Relaxed point defects in LaH3C3O6 (R3m)

Each is one defect in a periodic cell, named by the atoms that it adds and removes. Nearby atoms may have rearranged, and its site needn't be the most stable one. Unless it was free, the lattice is the bulk crystal's, which may come from another functional.

F in place of one O atom (C21FH21La7O41, charge +1), loosely relaxed in r2SCAN:
91
Lattice="10.7288 0 0 5.3644 -9.2914 0 5.3644 -3.0971 -9.7325" pbc="T T T"
H 13.3 -7.668 -9.309
H 8.162 -7.663 -9.211
H 10.724 -3.224 -9.213
O 10.773 -7.79 -9.092
O 9.394 -5.414 -9.08
O 12.142 -5.421 -9.094
C 10.768 -9.051 -8.905
C 8.307 -4.784 -8.898
C 13.229 -4.782 -8.906
O 13.885 -10.522 -8.401
O 18.24 -10.518 -8.446
O 16.062 -6.753 -8.401
La 16.074 -9.273 -8.347
H 10.755 -9.394 -7.859
H 8.003 -4.604 -7.858
H 13.519 -4.596 -7.86
O 20.066 -11.576 -7.714
O 12.105 -11.618 -7.595
O 16.115 -4.661 -7.599
C 13.178 -10.941 -7.452
C 18.975 -10.942 -7.526
C 16.065 -5.929 -7.454
O 12.938 -7.457 -7.032
O 8.56 -7.331 -6.979
La 10.802 -6.228 -7.04
O 10.635 -3.735 -6.977
H 18.673 -10.766 -6.481
H 13.489 -10.724 -6.419
H 16.027 -6.305 -6.421
O 16.107 -10.889 -6.308
O 14.746 -8.508 -6.255
O 17.492 -8.49 -6.308
C 7.844 -7.862 -6.088
C 13.656 -7.878 -6.088
C 10.741 -2.848 -6.088
O 10.607 -9.815 -5.634
F 7.5 -4.361 -5.564
O 13.81 -4.264 -5.634
La 5.199 -2.991 -5.605
H 13.333 -7.695 -5.052
H 8.164 -7.774 -5.037
H 10.829 -3.168 -5.037
O 10.717 -7.715 -4.884
O 12.048 -5.413 -4.883
O 9.293 -5.355 -4.79
C 10.662 -8.971 -4.701
C 13.109 -4.738 -4.702
C 8.279 -4.785 -4.525
O 13.958 -10.565 -4.263
O 18.275 -10.541 -4.259
O 16.134 -6.792 -4.262
La 16.12 -9.296 -4.179
H 10.662 -9.332 -3.661
H 13.425 -4.562 -3.661
O 5.382 -4.664 -3.58
O 6.742 -2.326 -3.586
H 7.852 -4.535 -3.542
O 3.987 -2.293 -3.467
C 5.345 -5.921 -3.36
C 7.807 -1.659 -3.364
C 2.891 -1.66 -3.308
O 12.95 -7.465 -2.828
O 8.599 -7.396 -2.844
O 10.72 -3.732 -2.845
La 10.823 -6.24 -2.695
H 5.275 -6.247 -2.311
H 2.57 -1.475 -2.273
H 8.048 -1.429 -2.314
O 6.78 -8.497 -2.13
O 14.777 -8.523 -2.105
O 10.757 -1.608 -2.13
C 7.859 -7.854 -1.932
C 13.692 -7.895 -1.906
C 10.743 -2.864 -1.931
O 7.567 -4.359 -1.564
O 3.226 -4.368 -1.458
O 5.407 -0.594 -1.46
La 5.381 -3.102 -1.431
H 8.156 -7.694 -0.884
H 13.391 -7.722 -0.86
H 10.752 -3.202 -0.884
O 10.745 -7.791 -0.683
O 9.369 -5.4 -0.733
O 12.128 -5.396 -0.682
C 8.276 -4.769 -0.603
C 10.747 -9.053 -0.518
C 13.223 -4.766 -0.517
O 5.413 -6.806 -0.093
O 2.201 -1.26 -0.084
O 8.604 -1.264 -0.096
La 0.039 -0.018 -0.017

F in place of one O atom (C21FH21La7O41, charge -1), loosely relaxed in r2SCAN:
91
Lattice="10.7288 0 0 5.3644 -9.2914 0 5.3644 -3.0971 -9.7325" pbc="T T T"
C 9.018 -3.355 -9.406
H 11.133 -3.212 -9.284
H 8.046 -7.634 -9.198
H 13.324 -7.632 -9.23
O 10.778 -7.878 -9.041
F 9.57 -5.566 -8.973
O 12.211 -5.477 -9.013
C 10.682 -9.123 -8.86
C 13.3 -4.854 -8.846
O 18.219 -10.67 -8.418
La 16.043 -9.395 -8.417
O 16.161 -6.86 -8.442
O 13.675 -10.259 -8.343
H 9.008 -3.35 -8.312
H 10.627 -9.481 -7.822
H 13.608 -4.657 -7.809
O 20.06 -11.7 -7.671
O 16.215 -4.74 -7.725
O 12.034 -11.585 -7.621
C 18.962 -11.08 -7.494
C 16.191 -5.999 -7.529
C 13.03 -10.82 -7.423
O 8.57 -7.583 -7.03
O 12.881 -7.483 -6.99
La 10.699 -6.247 -6.987
O 10.814 -3.77 -6.917
H 18.66 -10.896 -6.451
H 16.187 -6.338 -6.482
H 13.343 -10.668 -6.379
O 16.014 -10.93 -6.279
O 17.438 -8.587 -6.298
O 14.728 -8.51 -6.262
C 7.804 -7.965 -6.111
C 13.625 -7.906 -6.071
C 10.743 -2.885 -6.032
O 10.69 -9.972 -5.592
O 13.926 -4.481 -5.61
O 7.549 -4.395 -5.633
La 5.35 -3.189 -5.573
H 8.085 -7.75 -5.069
H 13.308 -7.755 -5.027
H 10.759 -3.192 -4.974
O 9.359 -5.468 -4.872
O 10.682 -7.868 -4.84
O 12.097 -5.512 -4.83
C 10.683 -9.125 -4.659
C 13.179 -4.872 -4.669
C 8.273 -4.83 -4.699
O 18.231 -10.555 -4.277
O 13.929 -10.602 -4.218
La 16.052 -9.323 -4.187
O 15.994 -6.817 -4.249
H 7.96 -4.654 -3.659
H 10.676 -9.485 -3.615
H 13.479 -4.647 -3.635
O 3.937 -2.381 -3.559
O 5.34 -4.718 -3.487
O 6.72 -2.361 -3.524
C 2.915 -1.656 -3.365
C 5.255 -5.971 -3.315
C 7.81 -1.752 -3.31
O 8.403 -7.356 -2.936
O 12.822 -7.604 -2.812
O 10.743 -3.769 -2.821
La 10.666 -6.349 -2.68
H 5.171 -6.329 -2.279
H 8.11 -1.605 -2.261
H 2.711 -1.343 -2.331
O 6.592 -8.419 -2.184
O 14.661 -8.618 -2.062
O 10.838 -1.651 -2.086
C 7.628 -7.702 -2.011
C 13.533 -8.057 -1.879
C 10.785 -2.915 -1.904
O 7.526 -4.313 -1.471
O 3.147 -4.325 -1.43
O 5.226 -0.747 -1.425
La 5.33 -3.046 -1.338
H 7.846 -7.367 -0.99
H 10.778 -3.261 -0.859
H 13.177 -7.962 -0.843
O 12.117 -5.496 -0.7
O 9.351 -5.352 -0.715
O 10.395 -7.836 -0.638
C 13.152 -4.775 -0.508
C 8.261 -4.719 -0.539
C 10.381 -9.225 -0.339
O 2.606 -0.481 -0.29
O 5.277 -6.876 -0.061
O 8.678 -1.359 -0.053
La 0.05 -0.032 -0.02

F in place of one O atom (C21FH21La7O41, charge -3), loosely relaxed in r2SCAN:
91
Lattice="10.7288 0 0 5.3644 -9.2914 0 5.3644 -3.0971 -9.7325" pbc="T T T"
La 21.376 -12.33 -9.723
O 13.889 -4.304 -9.716
H 8.294 -7.763 -9.172
H 13.408 -7.577 -9.203
O 10.788 -7.741 -9.127
O 9.29 -5.348 -9.07
H 10.709 -3.066 -9.142
O 12.044 -5.327 -8.993
C 10.756 -8.988 -8.905
C 8.229 -4.684 -8.853
C 13.126 -4.71 -8.792
O 18.256 -10.618 -8.368
O 14.051 -10.401 -8.416
O 16.042 -6.665 -8.438
La 16.253 -9.163 -8.211
O 12.146 -11.432 -7.872
H 10.857 -9.32 -7.866
H 8.017 -4.402 -7.811
H 13.416 -4.523 -7.747
O 20.14 -11.523 -7.597
C 13.213 -10.814 -7.573
O 16.115 -4.59 -7.626
C 16.139 -5.854 -7.482
C 19.063 -10.866 -7.431
O 12.902 -7.43 -7.07
O 8.942 -8.179 -7.027
O 10.496 -3.662 -6.996
La 10.414 -6.297 -6.856
H 13.406 -10.638 -6.507
H 16.239 -6.253 -6.464
H 18.811 -10.552 -6.413
O 14.752 -8.404 -6.275
O 16.041 -10.867 -6.211
O 17.465 -8.348 -6.22
C 13.641 -7.782 -6.13
C 10.441 -2.827 -6.068
C 8.093 -7.891 -5.951
C 8.188 -6.376 -5.694
O 10.947 -9.933 -5.61
O 13.96 -4.306 -5.596
F 7.554 -3.558 -5.648
La 5.479 -3.038 -5.534
H 7.255 -5.894 -5.423
H 8.432 -8.467 -5.064
H 13.345 -7.56 -5.095
H 10.182 -3.168 -5.057
O 12.068 -5.295 -4.916
O 11.059 -7.872 -4.791
C 10.865 -9.108 -4.66
O 9.216 -6.013 -4.744
C 13.178 -4.721 -4.702
La 16.179 -9.153 -4.266
O 18.224 -10.615 -4.191
O 13.899 -10.351 -4.2
O 15.945 -6.675 -4.169
H 10.627 -9.479 -3.655
H 13.472 -4.581 -3.649
O 5.407 -4.584 -3.421
O 4.014 -2.241 -3.42
O 6.758 -2.148 -3.363
C 2.882 -1.689 -3.255
C 7.895 -1.59 -3.257
C 5.344 -5.84 -3.243
La 10.575 -6.164 -2.945
O 10.729 -3.618 -2.885
O 12.952 -7.251 -2.831
O 8.677 -7.761 -2.678
H 5.398 -6.203 -2.205
H 8.327 -1.557 -2.248
H 2.55 -1.528 -2.218
O 14.701 -8.437 -2.092
O 10.706 -1.526 -2.102
O 6.676 -8.481 -2.03
C 13.627 -7.772 -1.915
C 10.729 -2.788 -1.944
C 7.814 -7.948 -1.801
O 3.239 -4.263 -1.415
O 7.568 -4.266 -1.436
O 5.368 -0.512 -1.365
La 5.406 -3.011 -1.346
H 13.283 -7.657 -0.875
H 10.748 -3.162 -0.91
H 8.03 -7.648 -0.761
O 10.807 -7.678 -0.668
O 9.39 -5.338 -0.712
O 12.144 -5.29 -0.633
C 10.748 -8.922 -0.458
C 8.323 -4.684 -0.516
C 13.27 -4.733 -0.473
O 5.241 -6.758 -0.08
O 2.055 -1.255 -0.032

F in place of one O atom (C21FH21La7O41, charge -2, atomic moments summing to 0.6 μB), loosely relaxed in r2SCAN:
91
Lattice="10.7288 0 0 5.3644 -9.2914 0 5.3644 -3.0971 -9.7325" pbc="T T T"
H 8.21 -7.671 -9.187
H 13.391 -7.592 -9.23
H 10.732 -3.096 -9.161
O 10.785 -7.73 -9.136
O 9.344 -5.331 -9.069
O 12.093 -5.346 -9.037
C 10.712 -8.977 -8.914
C 8.259 -4.711 -8.856
C 13.17 -4.712 -8.841
O 18.287 -10.528 -8.381
O 14.039 -10.41 -8.412
O 16.092 -6.685 -8.427
La 16.238 -9.168 -8.215
O 12.128 -11.426 -7.854
H 10.751 -9.306 -7.867
H 7.977 -4.524 -7.805
H 13.46 -4.52 -7.797
O 16.093 -4.592 -7.668
O 20.122 -11.532 -7.626
C 13.216 -10.843 -7.563
C 16.154 -5.849 -7.489
C 19.06 -10.861 -7.446
O 8.822 -7.692 -7.06
O 12.916 -7.365 -7.051
O 10.591 -3.678 -6.998
La 10.625 -6.252 -6.908
H 13.442 -10.712 -6.495
H 16.269 -6.22 -6.461
H 18.804 -10.575 -6.416
O 14.728 -8.422 -6.289
O 16.064 -10.869 -6.237
O 17.448 -8.33 -6.168
C 13.652 -7.763 -6.117
C 10.513 -2.831 -6.077
C 8.043 -7.847 -5.904
F 7.472 -3.775 -5.739
O 10.907 -9.892 -5.646
O 13.902 -4.29 -5.613
La 5.453 -3.05 -5.557
H 8.528 -8.619 -5.273
C 8.043 -6.531 -5.164
H 13.369 -7.543 -5.08
H 10.278 -3.172 -5.059
O 9.241 -5.96 -4.9
O 12.036 -5.294 -4.883
O 11.031 -7.836 -4.807
C 10.913 -9.084 -4.678
C 13.133 -4.674 -4.7
H 7.181 -6.159 -4.631
La 16.146 -9.176 -4.262
O 18.235 -10.573 -4.205
O 13.917 -10.411 -4.236
O 15.739 -6.685 -4.173
H 10.809 -9.475 -3.658
H 13.415 -4.471 -3.654
O 5.339 -4.603 -3.443
O 4.027 -2.21 -3.444
O 6.772 -2.211 -3.422
C 5.172 -5.849 -3.252
C 2.905 -1.639 -3.274
C 7.904 -1.646 -3.298
La 10.663 -6.166 -2.862
O 10.717 -3.642 -2.865
O 12.926 -7.309 -2.814
O 8.717 -7.699 -2.7
H 8.318 -1.601 -2.281
H 5.182 -6.201 -2.209
H 2.591 -1.456 -2.235
O 14.694 -8.472 -2.089
O 6.706 -8.432 -2.076
O 10.741 -1.535 -2.111
C 13.627 -7.804 -1.899
C 10.739 -2.795 -1.938
C 7.846 -7.916 -1.829
O 7.573 -4.312 -1.471
O 3.215 -4.231 -1.429
La 5.42 -3.014 -1.39
O 5.428 -0.507 -1.394
H 13.312 -7.656 -0.855
H 10.753 -3.153 -0.898
H 8.066 -7.657 -0.779
O 10.812 -7.686 -0.66
O 9.4 -5.35 -0.709
O 12.135 -5.308 -0.679
C 10.777 -8.938 -0.471
C 8.318 -4.708 -0.537
C 13.232 -4.698 -0.498
O 5.234 -6.746 -0.09
La 5.33 -9.229 -0.003
O 2.131 -1.199 -0.037
O 8.554 -1.199 -0.034

F in place of one O atom (C21FH21La7O41, atomic moments summing to 0.6 μB), loosely relaxed in r2SCAN:
91
Lattice="10.7288 0 0 5.3644 -9.2914 0 5.3644 -3.0971 -9.7325" pbc="T T T"
H 8.135 -7.692 -9.222
H 13.33 -7.692 -9.231
H 10.723 -3.196 -9.224
O 10.743 -7.775 -9.065
O 9.36 -5.405 -9.064
O 12.102 -5.398 -9.064
C 10.746 -9.032 -8.874
C 8.272 -4.777 -8.88
C 13.192 -4.769 -8.877
O 13.915 -10.539 -8.404
O 18.256 -10.544 -8.416
La 16.096 -9.279 -8.358
O 16.087 -6.778 -8.415
H 10.741 -9.378 -7.829
H 7.962 -4.603 -7.84
H 13.493 -4.592 -7.834
O 20.083 -11.589 -7.673
O 16.094 -4.675 -7.657
O 12.114 -11.623 -7.628
C 13.197 -10.971 -7.466
C 18.991 -10.961 -7.487
C 16.076 -5.936 -7.482
O 8.565 -7.447 -7.036
O 12.903 -7.441 -7.026
La 10.724 -6.188 -6.957
O 10.709 -3.685 -7.019
H 13.511 -10.783 -6.428
H 18.686 -10.781 -6.445
H 16.053 -6.294 -6.441
O 16.09 -10.868 -6.274
O 14.729 -8.495 -6.289
O 17.466 -8.488 -6.279
C 7.826 -7.852 -6.102
C 13.637 -7.87 -6.1
C 10.738 -2.837 -6.088
O 10.687 -9.891 -5.636
F 7.384 -4.547 -5.638
O 13.914 -4.312 -5.633
La 5.308 -3.068 -5.576
H 13.331 -7.701 -5.057
H 8.126 -7.65 -5.063
H 10.773 -3.19 -5.048
O 10.749 -7.785 -4.887
O 9.402 -5.426 -4.915
O 12.13 -5.424 -4.883
C 10.717 -9.041 -4.707
C 13.202 -4.771 -4.701
C 8.523 -4.54 -4.647
O 18.26 -10.531 -4.244
O 13.889 -10.449 -4.244
La 16.091 -9.277 -4.187
O 16.07 -6.78 -4.245
H 10.715 -9.396 -3.665
H 13.516 -4.599 -3.66
H 8.037 -4.487 -3.669
O 5.373 -4.665 -3.509
O 3.987 -2.305 -3.488
O 6.731 -2.297 -3.534
C 5.384 -5.925 -3.325
C 2.897 -1.669 -3.315
C 7.807 -1.645 -3.336
O 8.571 -7.452 -2.853
O 12.903 -7.448 -2.846
La 10.733 -6.192 -2.799
O 10.784 -3.695 -2.847
H 5.427 -6.273 -2.282
H 2.588 -1.493 -2.274
H 8.114 -1.503 -2.287
O 6.74 -8.5 -2.108
O 14.735 -8.489 -2.095
O 10.727 -1.581 -2.117
C 7.832 -7.872 -1.928
C 13.639 -7.868 -1.917
C 10.745 -2.84 -1.927
O 3.21 -4.356 -1.459
O 7.544 -4.333 -1.468
O 5.37 -0.596 -1.462
La 5.373 -3.099 -1.405
H 8.136 -7.693 -0.885
H 13.328 -7.696 -0.876
H 10.727 -3.186 -0.882
O 10.728 -7.78 -0.718
O 9.362 -5.401 -0.723
O 12.109 -5.408 -0.716
C 10.729 -9.038 -0.534
C 8.274 -4.767 -0.541
C 13.199 -4.777 -0.533
O 5.389 -6.791 -0.062
O 2.173 -1.252 -0.073
O 8.565 -1.248 -0.071
La 5.365 -9.287 -0.008

F in place of one O atom (C21FH21La7O41, charge +1), loosely relaxed in HSE06:
91
Lattice="10.7288 0 0 5.3644 -9.2914 0 5.3644 -3.0971 -9.7325" pbc="T T T"
H 13.3 -7.67 -9.304
H 8.165 -7.665 -9.221
H 10.727 -3.227 -9.222
O 10.767 -7.799 -9.086
O 9.388 -5.412 -9.087
O 12.146 -5.413 -9.086
C 10.764 -9.055 -8.904
C 8.306 -4.785 -8.905
C 13.23 -4.78 -8.906
O 13.88 -10.532 -8.393
O 18.243 -10.524 -8.446
O 16.066 -6.742 -8.394
La 16.073 -9.272 -8.339
H 10.752 -9.401 -7.861
H 8.004 -4.608 -7.866
H 13.524 -4.595 -7.863
O 20.061 -11.574 -7.705
O 12.103 -11.616 -7.585
O 16.116 -4.66 -7.59
C 13.173 -10.945 -7.451
C 18.972 -10.944 -7.529
C 16.068 -5.923 -7.452
O 12.936 -7.46 -7.027
O 8.56 -7.326 -6.977
La 10.797 -6.228 -7.032
O 10.631 -3.736 -6.978
H 18.666 -10.765 -6.488
H 13.487 -10.725 -6.421
H 16.031 -6.302 -6.423
O 16.11 -10.901 -6.305
O 17.503 -8.488 -6.305
O 14.739 -8.504 -6.249
C 7.849 -7.86 -6.093
C 13.653 -7.877 -6.089
C 10.739 -2.854 -6.093
O 10.61 -9.822 -5.628
F 7.523 -4.345 -5.565
O 13.817 -4.259 -5.63
La 5.175 -2.975 -5.593
H 13.33 -7.693 -5.055
H 8.169 -7.776 -5.044
H 10.828 -3.175 -5.045
O 10.718 -7.728 -4.881
O 12.06 -5.405 -4.882
O 9.288 -5.353 -4.781
C 10.666 -8.978 -4.704
C 13.116 -4.734 -4.706
C 8.278 -4.776 -4.534
O 13.959 -10.57 -4.262
O 18.275 -10.54 -4.251
O 16.139 -6.789 -4.26
La 16.125 -9.303 -4.175
H 10.673 -9.339 -3.665
H 13.434 -4.563 -3.667
O 5.384 -4.669 -3.583
H 7.849 -4.531 -3.555
O 6.746 -2.319 -3.586
O 3.981 -2.288 -3.464
C 5.344 -5.92 -3.367
C 7.807 -1.656 -3.369
C 2.89 -1.659 -3.308
O 12.951 -7.47 -2.829
O 8.594 -7.407 -2.842
O 10.719 -3.726 -2.843
La 10.821 -6.241 -2.704
H 5.261 -6.246 -2.32
H 2.57 -1.476 -2.275
H 8.046 -1.421 -2.322
O 6.784 -8.5 -2.125
O 14.771 -8.521 -2.102
O 10.759 -1.612 -2.125
C 7.858 -7.858 -1.933
C 13.689 -7.896 -1.911
C 10.741 -2.862 -1.934
O 3.226 -4.369 -1.458
O 7.564 -4.359 -1.548
O 5.408 -0.597 -1.459
La 5.385 -3.095 -1.425
H 8.156 -7.694 -0.889
H 13.387 -7.722 -0.869
H 10.746 -3.202 -0.89
O 10.744 -7.799 -0.685
O 9.362 -5.398 -0.727
O 12.133 -5.393 -0.686
C 8.273 -4.769 -0.597
C 10.748 -9.056 -0.525
C 13.224 -4.767 -0.524
O 5.408 -6.807 -0.086
O 2.199 -1.258 -0.079
O 8.604 -1.263 -0.088
La 0.047 -0.01 -0.017

F in place of one O atom (C21FH21La7O41, atomic moments summing to 0.6 μB), relaxed in HSE06:
91
Lattice="10.7288 0 0 5.3644 -9.2914 0 5.3644 -3.0971 -9.7325" pbc="T T T"
H 8.14 -7.695 -9.225
H 13.325 -7.691 -9.231
H 10.725 -3.2 -9.227
O 10.738 -7.784 -9.056
O 9.352 -5.403 -9.056
O 12.108 -5.394 -9.053
C 10.742 -9.035 -8.872
C 8.267 -4.779 -8.883
C 13.193 -4.767 -8.875
O 13.913 -10.542 -8.398
O 18.254 -10.539 -8.411
La 16.093 -9.287 -8.352
O 16.089 -6.777 -8.406
H 10.737 -9.382 -7.83
H 7.955 -4.606 -7.845
H 13.496 -4.589 -7.835
O 20.076 -11.583 -7.665
O 12.119 -11.62 -7.624
O 16.095 -4.68 -7.648
C 13.198 -10.97 -7.466
C 18.989 -10.955 -7.491
C 16.078 -5.937 -7.481
O 8.563 -7.447 -7.034
O 12.899 -7.441 -7.023
O 10.71 -3.687 -7.017
La 10.73 -6.187 -6.948
H 18.683 -10.771 -6.452
H 13.513 -10.78 -6.431
H 16.055 -6.297 -6.444
O 16.092 -10.877 -6.277
O 14.723 -8.489 -6.291
O 17.471 -8.484 -6.281
C 13.634 -7.869 -6.107
C 7.822 -7.845 -6.108
C 10.743 -2.84 -6.095
O 10.681 -9.889 -5.633
F 7.424 -4.544 -5.633
O 13.911 -4.311 -5.628
La 5.308 -3.067 -5.572
H 13.327 -7.702 -5.065
H 8.117 -7.632 -5.072
H 10.79 -3.193 -5.057
O 10.747 -7.793 -4.889
O 9.405 -5.438 -4.913
O 12.136 -5.422 -4.882
C 10.714 -9.043 -4.709
C 13.203 -4.772 -4.702
C 8.528 -4.542 -4.664
O 13.887 -10.458 -4.246
O 18.262 -10.534 -4.243
La 16.092 -9.285 -4.186
O 16.076 -6.776 -4.245
H 10.713 -9.397 -3.67
H 13.518 -4.606 -3.664
H 8.061 -4.463 -3.681
O 5.374 -4.671 -3.516
O 3.977 -2.301 -3.491
O 6.734 -2.294 -3.538
C 5.391 -5.924 -3.332
C 2.892 -1.669 -3.318
C 7.807 -1.649 -3.343
O 8.566 -7.456 -2.852
O 12.903 -7.446 -2.845
La 10.735 -6.197 -2.799
O 10.784 -3.693 -2.843
H 5.439 -6.272 -2.291
H 2.583 -1.493 -2.279
H 8.117 -1.508 -2.297
O 6.741 -8.495 -2.105
O 14.726 -8.483 -2.094
O 10.726 -1.587 -2.112
C 7.83 -7.872 -1.931
C 13.634 -7.865 -1.922
C 10.743 -2.841 -1.929
O 3.21 -4.356 -1.452
O 7.541 -4.334 -1.458
O 5.368 -0.596 -1.455
La 5.373 -3.098 -1.395
H 8.135 -7.692 -0.891
H 13.32 -7.691 -0.884
H 10.724 -3.19 -0.888
O 10.725 -7.786 -0.711
O 9.354 -5.396 -0.715
O 12.114 -5.401 -0.709
C 10.728 -9.04 -0.535
C 8.27 -4.766 -0.538
C 13.2 -4.777 -0.533
O 5.387 -6.794 -0.053
O 2.167 -1.252 -0.065
O 8.567 -1.245 -0.06
La 16.09 -9.291 -0.008

F in place of one O atom (C21FH21La7O41, charge -1), loosely relaxed in HSE06:
91
Lattice="10.7288 0 0 5.3644 -9.2914 0 5.3644 -3.0971 -9.7325" pbc="T T T"
H 8.198 -7.638 -9.191
H 13.377 -7.609 -9.248
H 10.731 -3.132 -9.181
O 10.793 -7.739 -9.138
O 12.122 -5.356 -9.066
O 9.37 -5.325 -9.092
C 10.753 -8.984 -8.924
C 8.27 -4.742 -8.882
C 13.175 -4.681 -8.886
O 14.018 -10.451 -8.386
O 18.3 -10.439 -8.379
O 16.044 -6.702 -8.442
La 16.202 -9.167 -8.226
H 10.78 -9.312 -7.877
O 12.141 -11.492 -7.775
H 7.961 -4.606 -7.834
H 13.453 -4.462 -7.847
O 20.11 -11.494 -7.653
O 15.984 -4.601 -7.73
C 13.229 -10.899 -7.524
C 19.063 -10.813 -7.463
C 16.057 -5.845 -7.53
O 8.764 -7.494 -7.06
O 12.924 -7.411 -7.038
La 10.712 -6.243 -6.992
O 10.609 -3.689 -6.971
H 13.487 -10.769 -6.464
H 16.135 -6.192 -6.492
H 18.812 -10.55 -6.427
O 14.722 -8.457 -6.259
O 16.123 -10.872 -6.25
O 17.443 -8.23 -6.167
C 13.642 -7.817 -6.101
C 10.603 -2.828 -6.067
C 7.996 -7.729 -5.949
F 7.164 -4.232 -5.754
O 10.884 -9.835 -5.626
O 13.832 -4.26 -5.623
La 5.361 -3.043 -5.575
H 8.514 -8.455 -5.274
H 13.332 -7.614 -5.069
C 8.087 -6.517 -5.031
O 9.135 -5.866 -4.983
H 10.457 -3.157 -5.03
O 12.022 -5.321 -4.86
O 10.91 -7.773 -4.792
C 10.872 -9.029 -4.668
C 13.095 -4.665 -4.7
O 13.957 -10.488 -4.25
H 7.293 -6.301 -4.322
O 18.289 -10.463 -4.218
La 16.136 -9.196 -4.242
O 15.8 -6.699 -4.166
H 13.391 -4.446 -3.664
H 10.826 -9.425 -3.647
O 6.787 -2.26 -3.482
O 5.268 -4.608 -3.437
O 4.017 -2.19 -3.445
C 7.901 -1.682 -3.328
C 2.916 -1.59 -3.286
C 5.168 -5.853 -3.25
O 12.945 -7.349 -2.785
O 10.734 -3.67 -2.843
O 8.715 -7.545 -2.715
La 10.782 -6.163 -2.713
H 8.266 -1.586 -2.298
H 2.581 -1.435 -2.252
H 5.185 -6.205 -2.21
O 14.728 -8.485 -2.09
O 6.761 -8.408 -2.096
O 10.763 -1.555 -2.129
C 13.667 -7.83 -1.884
C 10.744 -2.804 -1.937
C 7.884 -7.883 -1.844
O 7.579 -4.335 -1.483
O 3.21 -4.242 -1.428
La 5.42 -3.02 -1.417
O 5.452 -0.507 -1.413
H 10.734 -3.145 -0.893
H 8.141 -7.716 -0.787
H 13.369 -7.673 -0.838
O 9.4 -5.359 -0.699
O 12.144 -5.316 -0.667
O 10.827 -7.707 -0.641
C 10.79 -8.961 -0.483
C 8.314 -4.725 -0.549
C 13.233 -4.69 -0.499
O 5.322 -6.754 -0.09
O 2.15 -1.211 -0.051
O 8.542 -1.157 -0.075
La 5.36 -9.239 -0.012

F in place of one O atom (C21FH21La7O41, charge -2, atomic moments summing to 0.6 μB), loosely relaxed in HSE06:
91
Lattice="10.7288 0 0 5.3644 -9.2914 0 5.3644 -3.0971 -9.7325" pbc="T T T"
H 8.222 -7.666 -9.19
H 13.396 -7.595 -9.235
H 10.732 -3.098 -9.169
O 10.782 -7.738 -9.136
O 9.338 -5.332 -9.06
O 12.1 -5.347 -9.042
C 10.713 -8.979 -8.92
C 8.26 -4.71 -8.857
C 13.172 -4.716 -8.845
O 18.288 -10.522 -8.368
O 14.043 -10.405 -8.413
O 16.099 -6.684 -8.419
La 16.235 -9.159 -8.219
O 12.134 -11.416 -7.87
H 10.748 -9.311 -7.877
H 7.976 -4.519 -7.811
H 13.456 -4.524 -7.802
O 16.095 -4.598 -7.658
O 20.116 -11.532 -7.621
C 13.215 -10.836 -7.576
C 16.156 -5.849 -7.488
C 19.06 -10.862 -7.445
O 8.824 -7.678 -7.055
O 12.916 -7.377 -7.046
O 10.598 -3.674 -6.99
La 10.623 -6.265 -6.91
H 13.435 -10.705 -6.51
H 16.267 -6.223 -6.463
H 18.806 -10.577 -6.416
O 14.727 -8.418 -6.284
O 16.067 -10.873 -6.234
O 17.456 -8.318 -6.166
C 13.652 -7.767 -6.119
C 10.509 -2.829 -6.078
C 8.041 -7.833 -5.911
F 7.452 -3.763 -5.742
O 10.902 -9.904 -5.633
O 13.896 -4.3 -5.606
La 5.444 -3.049 -5.557
H 8.525 -8.598 -5.274
C 8.048 -6.517 -5.177
H 13.369 -7.546 -5.084
H 10.253 -3.167 -5.067
O 9.25 -5.968 -4.911
O 12.039 -5.301 -4.876
O 11.029 -7.853 -4.803
C 10.909 -9.094 -4.675
C 13.13 -4.68 -4.698
H 7.19 -6.135 -4.65
La 16.155 -9.173 -4.256
O 18.243 -10.558 -4.197
O 13.922 -10.418 -4.227
O 15.775 -6.69 -4.165
H 10.807 -9.485 -3.657
H 13.412 -4.472 -3.656
O 5.341 -4.608 -3.438
O 4.017 -2.211 -3.435
O 6.781 -2.212 -3.419
C 5.19 -5.851 -3.252
C 7.91 -1.654 -3.298
C 2.904 -1.632 -3.271
La 10.643 -6.172 -2.861
O 10.698 -3.647 -2.868
O 12.927 -7.311 -2.81
O 8.698 -7.67 -2.695
H 8.328 -1.613 -2.285
H 5.196 -6.202 -2.212
H 2.587 -1.449 -2.236
O 14.691 -8.466 -2.082
O 6.71 -8.433 -2.065
O 10.742 -1.55 -2.111
C 13.626 -7.804 -1.901
C 10.734 -2.805 -1.946
C 7.837 -7.901 -1.827
O 7.563 -4.314 -1.461
O 3.216 -4.235 -1.425
La 5.421 -3.012 -1.385
O 5.418 -0.512 -1.391
H 13.307 -7.657 -0.861
H 10.757 -3.167 -0.909
H 8.058 -7.639 -0.782
O 10.811 -7.696 -0.663
O 9.393 -5.345 -0.719
O 12.143 -5.302 -0.661
C 10.773 -8.942 -0.478
C 8.316 -4.709 -0.542
C 13.238 -4.696 -0.495
O 5.244 -6.745 -0.09
La 5.339 -9.241 -0.001
O 2.137 -1.2 -0.034
O 8.561 -1.204 -0.026
